Relaxed surfaces of ZrGe (Pnma)

Miller indices refer to the conventional cell with roughly a = 7.1 Å, b = 3.9 Å, c = 5.4 Å. A slab's termination, or an adsorbate's site, needn't be the most stable one. Unless it was free, the lattice is the bulk crystal's, which may come from another functional.

A (210) slab with C added as an adsorbate (CGe32Zr32), relaxed in r2SCAN with the first 32 atoms held:
65
Lattice="-10.8165 0 0 -5.4083 -10.5732 0 0 0 23.7062" pbc="T T F"
Ge -11.646 -5.763 6.139
Ge -6.238 -5.763 6.139
Ge -7.283 -0.476 6.139
Ge -1.875 -0.476 6.139
Zr -12.815 -8.356 6.565
Zr -7.407 -8.356 6.565
Zr -11.522 -3.069 6.565
Zr -6.114 -3.069 6.565
Ge -10.034 -7.695 6.741
Ge -4.626 -7.695 6.741
Ge -8.895 -2.409 6.741
Ge -3.487 -2.409 6.741
Zr -15.522 -10.474 7.022
Zr -10.114 -10.474 7.022
Zr -8.815 -5.188 7.022
Zr -3.407 -5.188 7.022
Ge -11.575 -8.697 8.93
Ge -6.167 -8.697 8.93
Ge -7.354 -3.41 8.93
Ge -1.945 -3.41 8.93
Zr -11.525 -5.934 8.987
Zr -6.117 -5.934 8.987
Zr -7.404 -0.648 8.987
Zr -1.996 -0.648 8.987
Zr -14.22 -8.075 9.508
Zr -8.812 -8.075 9.508
Zr -10.117 -2.788 9.508
Zr -4.709 -2.788 9.508
Ge -8.968 -5.32 9.728
Ge -3.56 -5.32 9.728
Ge -9.961 -0.033 9.728
Ge -4.552 -0.033 9.728
Ge -0.857 -1.005 11.428
Ge -12.669 -6.287 11.475
Ge -7.251 -6.256 11.491
Ge -6.291 -0.974 11.489
Zr -11.491 -8.799 11.676
Zr -6.122 -8.815 11.676
Zr -7.434 -3.498 11.723
Zr -2.035 -3.542 11.683
Zr -10.113 -5.674 12.219
Zr -4.692 -5.673 12.228
Ge -10.09 -2.931 12.24
Zr -3.431 -0.371 12.189
Ge -14.287 -8.205 12.299
Ge -8.856 -8.179 12.263
Ge -4.66 -2.91 12.274
Zr -8.853 -0.388 12.425
Zr -0.854 -1.15 14.1
Zr -12.799 -6.38 14.178
Zr -7.405 -6.38 14.192
Zr -6.002 -1.106 14.192
Ge -7.295 -9.165 14.442
Ge -12.563 -9.108 14.368
Ge -11.611 -3.891 14.428
Ge -6.222 -3.885 14.487
C -9.704 -0.709 14.638
Zr -4.594 -8.816 14.713
Zr -10.022 -8.43 14.653
Zr -3.444 -3.257 14.66
Zr -8.889 -2.913 14.664
Ge -4.582 -5.926 15.055
Ge -9.953 -5.726 15.079
Ge -3.527 -0.514 15.09
Ge -8.252 -0.261 15.854
